Relaxed surfaces of AgCuAl2S4 (I-4)

Miller indices refer to the conventional cell with roughly a = 5.5 Å, c = 10.4 Å. A slab's termination, or an adsorbate's site, needn't be the most stable one. Unless it was free, the lattice is the bulk crystal's, which may come from another functional.

A (132) slab (7 Ag, 14 Al, 7 Cu and 28 S atoms), relaxed in r2SCAN+rVV10 with the first 24 atoms held:
56
Lattice="6.5016 0 0 2.6937 14.6412 0 0 0 27.5318" pbc="T T F"
S 0.06 0.11 11.644
S 5.365 3.657 11.57
S 4.471 7.252 11.835
S 3.502 11.19 11.807
Al 3.251 3.062 12.124
Al 2.299 6.723 12.124
Cu 7.848 10.383 12.124
Ag 6.896 14.043 12.124
S 7.664 8.338 13.211
S 2.359 4.791 13.286
S 3.107 1.23 13.449
S 6.77 11.933 13.476
Cu 0.952 0.423 13.766
Ag 6.502 4.083 13.766
Al 5.55 7.744 13.766
Al 4.598 11.404 13.766
S 4.658 9.472 14.927
S 3.461 13.019 14.853
S 6.375 1.973 15.118
S 5.406 5.911 15.09
Al 4.203 1.444 15.407
Cu 3.251 5.104 15.407
Ag 2.299 8.764 15.407
Al 7.848 12.425 15.407
Ag 8.819 14.605 8.08
S 5.479 2.178 8.399
S 2.726 12.352 8.591
Cu 3.815 1.002 9.314
Ag 1.966 4.611 9.636
Al 7.282 11.89 9.58
S 5.823 13.568 9.778
S 7.145 9.822 9.933
S 1.265 6.741 10.145
S 2.219 2.367 10.209
Al 6.451 2.033 10.391
Al 3.723 13.027 10.514
Ag 4.966 9.475 10.849
Cu 5.998 5.733 11.041
S 6.902 14.12 16.534
S 3.242 3.091 16.587
S 7.681 10.639 16.713
Ag 0.807 0.044 16.79
S 2.171 6.617 16.762
Al 1.084 2.786 16.946
Al 6.449 6.101 17.12
Cu 5.508 9.781 17.118
S 4.466 11.538 18.15
S 6.436 4.133 18.187
Al 3.3 7.936 18.18
S 5.498 7.792 18.284
Al 5.753 13.338 18.487
Al 2.281 11.07 18.668
S 1.813 0.539 18.976
Cu 2.73 14.026 19.345
S 2.279 9.103 19.692
S 7.569 12.719 19.753
